Relaxed structures: amorphous Ge10S50Te40

A learned potential made each cell by melting and quenching, and DFT then relaxed it at 0 K.

A cell of the glass, with its volume free (Ge10S50Te40), relaxed in r2SCAN+rVV10:
100
Lattice="14.473 0 0 0 14.473 0 0 0 14.473" pbc="T T T"
Te 2.328 2.242 0.007
S 10.822 10.451 0.341
S 0.783 5.168 0.399
Te 14.316 7.443 0.481
S 8.351 5.095 0.629
S 10.486 12.454 0.594
Te 7.199 8.588 1.034
S 7.567 1.837 1.192
Te 3.827 10.867 1.24
Te 13.067 10.395 1.311
Te 6.256 6.021 1.464
S 3.82 3.636 1.581
S 1.875 0.565 1.701
S 10.412 7.351 1.757
S 7.202 12.781 1.821
S 3.39 7.315 1.941
S 11.023 3.281 2.005
Ge 2.388 5.283 1.958
Ge 8.796 3.472 2.152
Te 1.495 11.758 2.588
Ge 7.726 0.277 2.743
S 13.094 0.256 2.661
S 8.893 8.398 2.742
S 13.388 6.911 2.817
S 0.321 1.325 2.877
S 11.909 8.248 2.922
Te 5.303 12.147 3.227
S 9.722 0.402 3.772
S 1.385 5.082 3.989
S 8.094 3.795 4.225
Te 11.84 3.361 4.313
Te 6.24 9.261 4.349
S 11.543 11.625 4.3
Te 13.503 12.979 4.437
S 6.469 0.642 4.592
Te 2.509 10.691 4.983
Te 9.945 5.202 5.052
S 7.144 7.009 5.084
Te 2.55 6.738 5.269
S 4.465 5.124 5.361
Ge 8.425 0.177 5.584
Te 14.176 8.684 5.696
S 8.381 12.473 6.09
Ge 10.585 12.132 6.288
S 5.873 6.123 6.413
Te 0.342 1.529 6.526
Te 9.89 8.644 6.458
S 6.088 10.233 6.565
Te 12.145 7.088 6.756
Te 1.987 12.622 6.868
S 13.467 3.362 7.23
S 11.642 13.833 7.281
Te 4.797 13.983 7.29
S 8.732 1.435 7.396
S 4.37 9.455 7.394
Te 4.282 2.181 7.644
S 10.748 10.478 7.753
Te 1.179 4.575 8.085
Te 1.133 8.661 8.156
Te 14.205 11.012 8.577
Ge 9.992 0.046 8.674
S 0.656 0.534 8.675
S 3.564 5.62 9.024
Te 7.985 5.083 9.102
S 8.688 12.866 9.449
Te 10.649 5.287 9.467
Te 5.277 8.291 9.52
S 6.517 10.384 9.688
Te 2.493 1.736 9.861
S 11.214 1.328 10.033
Te 14.217 6.154 9.974
Te 3.974 13.236 9.959
S 7.307 3.128 10.373
S 9.786 9.068 10.402
Te 2.783 9.892 10.634
S 0.877 11.652 10.585
S 5.96 14.175 10.943
S 3.34 5.748 11.049
Ge 7.786 9.55 11.317
Te 13.917 3.729 11.465
S 11.468 12.249 11.547
Ge 9.289 12.703 11.601
Te 10.627 7.179 11.68
S 12.826 7.884 11.721
S 3.928 3.953 11.843
S 6.715 7.795 11.987
Ge 10.515 1.34 12.184
Te 0.862 0.475 12.278
Te 6.322 3.909 12.42
S 8.728 0.126 12.657
S 10.024 3.444 12.715
S 8.037 11.254 12.759
Te 4.859 0.779 12.899
Te 2.927 13.224 12.932
Te 1.807 8.995 13.217
Te 12.193 4.291 13.482
S 12.186 0.817 13.587
Ge 12.031 13.058 13.555
Te 4.108 7.393 14.076
S 13.952 12.087 14.111

A cell of the glass, with its volume free (Ge10S50Te40), relaxed in r2SCAN+rVV10:
100
Lattice="14.4523 0 0 0 14.4523 0 0 0 14.4523" pbc="T T T"
S 12.755 6.425 0.064
S 5.818 13.449 0.159
S 5.715 6.307 0.414
S 1.494 11.048 0.63
S 7.027 0.56 0.805
Te 12.575 0.331 0.956
S 14.259 2.044 1.015
S 10.906 10.509 1.139
S 2.496 4.547 1.399
Te 2.623 0.213 1.513
S 9.215 7.286 1.595
S 4.526 12.94 1.558
S 13.061 5.681 1.847
Te 5.547 1.929 2.544
Ge 9.653 9.295 2.555
S 13.365 13.392 2.646
S 7.756 10.456 2.726
S 7.739 3.022 2.845
Ge 1.784 10.526 2.784
S 9.336 14.003 2.755
Te 2.264 6.298 3.08
S 3.79 9.512 3.072
Te 10.147 5.71 3.162
Te 0.096 3.075 3.285
S 14.375 9.413 3.348
Ge 8.916 1.439 3.91
Te 4.845 6.227 4.062
S 2.239 12.288 4.137
Te 10.884 12.864 4.259
S 10.872 2.518 4.389
S 10.662 8.989 4.509
Ge 4.053 11.058 4.672
S 8.366 5.966 4.793
S 5.879 12.294 4.816
Te 0.212 0.76 4.861
Te 4.734 3.606 4.904
Ge 7.66 10.881 4.907
Te 13.589 5.922 5.538
Te 0.469 8.364 5.525
S 7.66 0.693 5.606
Te 1.671 4.453 5.57
Ge 9.13 7.853 5.724
S 9.197 12.125 5.955
S 11.498 1.571 6.101
S 7.268 9.044 6.133
S 3.723 9.934 6.559
Te 7.191 2.543 7.041
Te 1.233 2.121 7.088
Te 12.286 11.127 7.066
Te 12.375 3.316 7.629
Te 10.825 7.342 7.686
S 0.124 10.712 7.879
Te 10.027 4.779 8.052
S 1.829 6.789 8.148
S 2.705 13.275 8.123
Te 4.458 6.624 8.212
Ge 3.94 11.421 8.205
S 6.023 12.275 8.172
S 7.122 6.393 8.396
S 8.697 1.073 8.515
Te 4.296 3.912 8.6
S 13.76 14.229 8.575
Ge 0.743 12.57 8.981
Te 11.727 12.984 9.013
S 7.069 9.519 9.506
S 3.348 9.942 9.781
S 9.428 1.912 10.14
S 7.439 7.554 10.053
Te 13.586 5.11 10.257
Ge 6.464 12.983 10.252
Te 1.081 7.076 10.367
S 5.998 0.686 10.501
Te 12.642 9.045 10.546
S 8.662 12.552 10.491
S 10.24 9.375 10.85
Ge 5.322 9.947 10.861
Te 0.856 2.747 11.073
S 1.088 12.002 11.135
Te 4.296 4.087 11.376
Te 7.242 4.739 11.619
S 9.849 5.556 11.551
Te 12.855 1.538 11.813
S 5.341 11.943 11.844
S 2.335 0.698 11.904
Te 7.749 1.453 12.09
S 5.372 8.424 12.503
Te 11.484 4.172 12.597
Te 8.878 13.378 12.72
Te 14.449 13.555 12.672
Te 9.688 8.282 12.89
S 12.422 12.106 12.974
Te 13.264 9.838 13.069
S 14.398 6.983 13.572
Te 3.475 1.638 13.818
Te 3.569 5.742 14.022
Te 9.852 2.531 14.14
S 4.752 9.534 14.101
S 9.414 10.388 14.182
Te 2.367 8.888 14.322
Te 7.31 4.458 14.365

A cell of the glass, with its volume free (Ge10S50Te40), relaxed in r2SCAN+rVV10:
100
Lattice="14.3838 0 0 0 14.3838 0 0 0 14.3838" pbc="T T T"
S 5.871 2.643 0.421
Te 9.612 2.763 0.637
S 3.234 7.13 0.58
Te 9.013 5.452 0.788
Te 5.223 12.048 0.918
Te 3.604 14.304 0.85
S 6.951 9.29 1.131
Te 12.419 4.595 1.395
S 1.488 2.698 1.671
Te 9.297 9.131 1.972
Te 2.536 10.305 1.981
Te 4.811 6.218 2.131
S 0.138 13.648 2.164
S 0.5 8.878 2.319
Te 7.665 12.486 2.447
S 14.217 5.785 2.481
Te 7.626 1.633 2.589
Te 12.885 10.073 2.761
Ge 0.454 1.328 3.047
Te 2.146 12.729 3.314
S 10.756 14.226 3.414
S 10.164 12.252 3.463
S 12.825 2.123 3.614
S 7.469 3.852 3.71
S 3.316 7.245 3.97
S 5.655 0.964 4.218
S 9.376 0.955 4.363
Te 8.908 8.326 4.512
S 11.426 5.629 4.722
Ge 13.656 5.681 4.66
S 1.884 1.105 4.779
Te 5.647 9.64 4.816
S 3.848 3.788 4.935
Ge 5.921 2.967 5.098
S 0.594 12.052 5.2
Te 6.767 12.111 5.159
S 3.414 10.505 5.428
S 0.187 7.557 5.468
Te 12.844 9.22 5.49
Ge 3.951 5.906 5.589
Ge 13.053 2.414 5.806
S 0.188 4.059 5.995
S 6.049 6.384 6.134
Te 11.009 11.962 6.141
Ge 0.843 14.047 6.132
Ge 11.006 4.976 6.836
S 13.315 0.467 6.902
S 11.147 2.758 6.906
S 8.848 5.586 6.913
Te 8.871 10.237 6.953
S 6.634 2.545 7.179
S 3.892 13.219 7.305
S 3.716 11.174 7.356
S 2.67 6.122 7.452
S 10.421 8.601 8.018
S 2.098 13.999 7.977
S 12.407 6.009 8.25
Ge 7.738 4.179 8.297
Ge 5.782 7.121 8.271
S 3.599 7.717 8.345
S 12.002 11.894 8.496
Te 7.951 14.265 8.588
S 14.054 8.772 8.916
S 6.942 8.777 8.972
Ge 11.988 9.764 9.11
Te 0.478 2.898 9.165
Te 3.228 3.793 9.48
S 6.145 5.264 9.514
S 0.821 10.31 9.641
S 9.216 3.346 9.669
Te 8.934 12.063 10.044
Te 12.643 4.438 10.115
S 6.6 0.902 10.238
Te 4.848 10.747 10.662
Te 9.267 6.719 10.928
Te 3.222 12.98 11.048
Te 12.476 0.513 11.209
S 11.558 9.521 11.346
Te 0.846 1.115 11.351
S 9.567 9.12 11.443
Te 1.636 5.986 11.535
S 0.009 10.728 11.476
Te 8.007 2.231 11.793
Te 3.824 2.401 11.771
Te 7.03 11.869 12.02
S 11.896 2.534 12.288
Te 10.83 5.97 13.046
S 0.083 7.133 13.006
Te 4.142 8.771 13.051
Te 0.861 9.401 13.345
Te 6.866 8.125 13.355
Te 1.839 13.079 13.427
Te 3.23 4.656 13.459
S 6.52 1.092 13.636
Te 6.233 5.117 13.89
S 10.024 14.042 14.017
S 12.14 13.498 14.092
S 12.236 11.596 14.236
S 9.07 12.353 14.24
Te 14.021 2.707 14.368

A cell of the glass, with its volume free (Ge10S50Te40), relaxed in r2SCAN+rVV10:
100
Lattice="14.542 0 0 0 14.542 0 0 0 14.542" pbc="T T T"
Te 1.294 0.651 0.145
Te 9.243 9.699 0.391
Te 5.855 7.961 0.642
S 2.621 13.258 0.712
S 8.392 3.227 0.797
S 6.358 12.603 0.963
Te 11.821 1.39 1.205
S 9.818 6.52 1.318
Te 11.409 12.75 1.596
S 11.988 3.748 1.816
S 5.109 1.876 1.919
S 3.567 3.202 2.037
Ge 9.849 4.379 2.016
Te 1.857 6.22 2.125
Te 13.415 6.964 2.148
Te 5.912 5.737 2.173
Te 11.083 10.04 2.417
S 3.761 10.123 2.515
Te 1.53 1.915 2.589
S 10.885 7.258 2.902
Te 13.968 12.863 2.943
S 8.643 0.84 3.182
Te 1.467 9.772 3.445
Te 7.702 10.359 3.554
Te 12.916 0.835 3.73
S 4.642 12.845 3.862
S 9.169 4.509 4.136
S 13.532 8.429 4.087
Ge 5.168 10.65 4.148
Te 4.402 6.498 4.388
Te 10.021 13.437 4.397
Te 0.388 4.52 4.521
Ge 8.415 2.455 4.623
Te 1.623 13.526 5.035
S 5.792 14.008 5.031
S 6.212 2.643 5.112
S 8.189 8.813 5.354
S 11.71 11.881 5.666
Te 1.37 10.747 6.012
Te 2.626 4.14 6.09
S 6.179 6.243 6.067
Te 13.818 6.822 6.136
S 14.339 0.148 6.196
S 4.856 10.019 6.281
S 9.712 1.961 6.427
S 9.347 14.52 6.566
S 4.625 14.265 6.805
Te 5.997 4.049 7.035
Te 1.636 7.845 6.958
Ge 6.979 9.774 6.964
Te 12.74 13.227 7.321
S 8.112 11.659 7.411
Te 12.539 3.509 7.545
S 10.361 4.981 7.658
Te 11.426 8.675 7.934
S 6.057 0.162 8.164
S 13.843 5.266 8.405
Te 1.661 3.463 8.728
S 6.996 8.456 8.78
S 10.644 6.465 8.914
Ge 6.797 12.704 8.867
S 0.293 10.932 9.19
S 4.989 11.508 9.416
S 3.388 1.841 9.607
Te 13.32 1.608 9.672
S 3.008 8.181 9.73
Te 1.641 12.845 9.687
Te 10.981 0.111 9.926
Te 8.286 2.972 9.94
S 7.005 5.148 9.93
Ge 5.936 9.698 10.309
Te 10.624 9.695 10.288
Ge 1.17 9.316 10.53
S 8.026 13.334 10.633
S 14.189 7.744 10.729
S 4.375 8.431 11.265
S 0.286 14.124 11.297
S 2.724 1.896 11.546
Te 1.468 5.269 11.813
S 6.748 5.583 11.887
S 7.588 2.321 12.116
S 7.188 10.152 12.106
Te 12.474 8.942 12.294
Ge 6.875 12.374 12.284
S 4.743 13.024 12.347
S 3.251 3.691 12.382
S 1.808 10.481 12.362
Te 13.382 12.401 12.357
Te 11.982 5.342 12.479
S 11.052 3.095 12.633
Te 11.34 14.202 12.603
S 8.649 5.868 12.661
Ge 8.988 3.682 13.219
S 10.588 10.615 13.211
Te 14.231 4.863 13.966
Te 1.132 9.041 14.166
S 7.818 13.151 14.162
Te 3.222 7.172 14.291
S 5.254 1.38 14.471
Ge 4.674 13.749 14.478

A cell of the glass, with its volume free (Ge10S50Te40), relaxed in r2SCAN+rVV10:
100
Lattice="14.4894 0 0 0 14.4894 0 0 0 14.4894" pbc="T T T"
Te 7.426 5.947 0.087
S 0.58 6.743 0.094
S 0.922 8.779 0.085
Te 8.177 9.808 0.291
Te 4.806 9.201 0.415
Te 11.088 12.918 0.375
Te 10.941 10.209 0.463
S 0.009 0.562 0.707
Te 11.931 5.728 0.933
Te 4.601 12.137 1.085
S 1.621 1.719 1.251
Te 7.656 1.939 1.348
Te 2.438 5.705 1.312
S 0.481 13.16 1.349
S 10.142 6.998 1.828
Te 11.548 3.165 1.935
Te 5.151 1.701 2.448
Te 13.494 8.236 2.704
Te 7.727 5.333 2.801
Te 7.088 10.392 2.804
Te 11.898 13.717 3.009
S 1.592 1.894 3.298
Te 5.036 4.795 3.392
Te 7.984 13.084 3.485
S 14.14 10.334 3.681
S 0.33 3.42 3.832
Te 1.675 5.447 3.923
S 4.63 7.332 3.854
S 10.454 10.218 3.974
Ge 12.247 11.446 4.237
Te 11.169 7.67 4.283
S 11.993 5.156 4.425
Te 9.582 1.196 4.591
Te 5.688 14.098 4.641
S 1.22 13.297 5.271
Te 8.299 3.497 5.55
S 13.078 1.143 5.763
Ge 5.091 7.333 5.995
S 0.013 8.229 6.316
Te 8.308 9.434 6.329
Te 10.793 4.463 6.364
S 1.944 11.74 6.4
S 12.461 11.922 6.411
Ge 13.817 13.693 6.439
S 7.289 7.262 6.54
S 12.486 8.438 6.49
S 9.426 14.032 6.466
S 5.622 12.295 6.583
S 4.321 5.521 7.078
S 0.573 6.39 7.081
S 3.945 8.877 7.187
S 1.333 2.988 7.454
Te 13.476 2.679 7.828
S 6.649 1.084 8.064
S 10.28 0.291 8.15
S 3.362 0.058 8.278
Te 7.062 13.014 8.268
Ge 1.885 12.817 8.372
Ge 3.51 7.078 8.476
S 8.265 10.467 8.526
S 14.344 13.677 8.625
S 1.346 6.733 8.949
S 9.163 3.631 8.966
Te 9.836 6.758 8.965
Ge 8.556 1.491 9.056
Ge 2.3 1.855 9.116
Te 12.33 7.867 9.326
S 4.004 3.363 9.441
Te 6.249 8.816 9.822
S 13.448 4.438 9.948
Te 10.987 10.75 10.204
S 0.403 9.892 10.366
Te 2.474 11.301 10.401
Te 5.129 13.022 10.424
S 4.412 7.26 10.51
S 11.904 1.588 10.87
S 1.158 1.48 10.987
Ge 8.646 3.646 11.156
S 6.643 4.748 11.235
Te 8.366 7.619 11.165
S 8.361 1.425 11.345
Ge 0.297 3.547 11.389
Te 5.108 2.793 11.458
Te 10.013 12.926 11.679
S 12.139 14.229 11.654
S 2.127 4.9 11.803
Te 13.118 10.307 12.043
Te 12.655 7.568 12.115
Te 6.632 11.424 12.136
S 10.248 4.648 12.349
Ge 11.675 2.889 12.724
S 3.338 3.838 12.975
Te 2.796 9.028 13.046
S 13.733 3.503 13.399
S 3.064 12.995 13.808
S 7.063 3.283 14.028
S 5.256 6.619 14.117
Te 6.568 13.42 14.095
S 1.254 12.171 14.207
S 10.73 1.847 14.465

A cell of the glass, with its volume free (Ge10S50Te40), relaxed in r2SCAN+rVV10:
100
Lattice="14.3951 0 0 0 14.3951 0 0 0 14.3951" pbc="T T T"
Te 5.282 3.796 0.136
S 4.872 12.193 0.19
S 3.303 10.889 0.352
Te 7.288 1.989 0.531
Ge 9.095 10.796 0.497
S 10.693 0.83 0.674
Te 10.845 3.422 0.774
S 9.875 5.794 0.938
Te 13.517 7.534 0.892
S 0.373 4.254 0.968
Te 13.303 11.699 1.313
Te 3.157 1.042 1.459
S 8.396 12.666 1.574
S 9.397 9.177 2.015
S 7.412 8.619 2.076
S 13.712 5.583 2.244
S 0.811 12.901 2.178
S 0.645 2.73 2.291
Te 3.16 7.755 2.418
Ge 2.429 11.355 2.398
Te 5.692 0.818 2.618
Ge 10.739 0.361 2.821
Te 5.892 5.201 2.892
S 1.399 9.36 2.876
S 9.803 3.49 3.088
Te 5.785 10.596 3.065
S 9.829 12.698 3.065
S 2.431 2.983 3.234
S 12.739 0.557 3.738
S 9.159 1.676 3.745
S 3.851 12.129 3.847
Te 5.576 2.928 4.485
Te 11.667 7.318 4.558
Te 2.902 6.123 4.687
Te 11.393 10.023 4.678
S 5.31 9.227 5.018
Te 7.611 6.803 5.095
S 1.719 0.704 5.202
Te 12.586 2.517 5.253
S 7.761 11.746 5.548
Te 0.536 7.254 5.702
S 1.22 13.206 5.906
Te 9.751 5.07 5.983
S 13.119 10.618 6.331
Ge 6.767 10.022 6.524
S 10.74 13.511 6.532
S 4.726 13.651 6.841
Te 6.141 4.966 7.033
S 8.108 8.319 7.047
Ge 0.988 1.705 7.109
S 13.176 1.295 7.223
Te 4.316 7.152 7.306
Ge 8.999 12.37 7.302
Te 8.468 2.84 7.426
Te 13.59 5.01 7.413
S 1.435 3.844 7.481
Ge 2.63 13.314 7.614
Te 11.193 6.952 7.706
Ge 11.934 11.967 7.703
Te 1.464 7.882 8.389
S 10.117 10.821 8.456
Ge 5.849 12.799 8.549
S 6.046 10.568 8.57
S 2.454 11.347 8.631
S 7.852 13.773 8.619
S 2.03 0.693 8.824
S 5.009 3.419 8.848
Te 13.227 8.791 9.182
S 13.236 12.902 9.155
S 4.852 7.463 9.757
Te 7.039 2.645 9.945
Te 12.356 3.811 9.977
Te 10.312 5.673 10.162
Te 7.179 7.563 10.319
Te 11.208 0.115 10.409
Ge 3.271 11.877 10.639
S 4.984 13.311 10.561
Te 3.784 4.804 10.888
S 13.467 7.755 11.325
Te 0.022 4.771 11.615
Te 14.357 11.242 11.647
Te 1.697 8.784 11.654
S 3.883 10.05 11.686
S 8.407 10.888 11.723
S 9.316 1.051 11.841
S 1.635 12.919 11.814
S 10.332 10.245 11.95
S 0.789 2.478 12.038
Te 4.604 2.423 12.073
S 12.654 14.032 12.294
Te 9.431 3.326 12.614
Te 6.824 6.031 12.597
Te 3.04 6.18 13.355
S 7.555 10.043 13.415
Te 13.502 1.528 13.505
S 5.129 7.454 13.584
S 10.848 11.404 13.59
Te 11.341 6.721 13.701
S 14.374 10.397 14.04
S 4.143 13.998 13.965
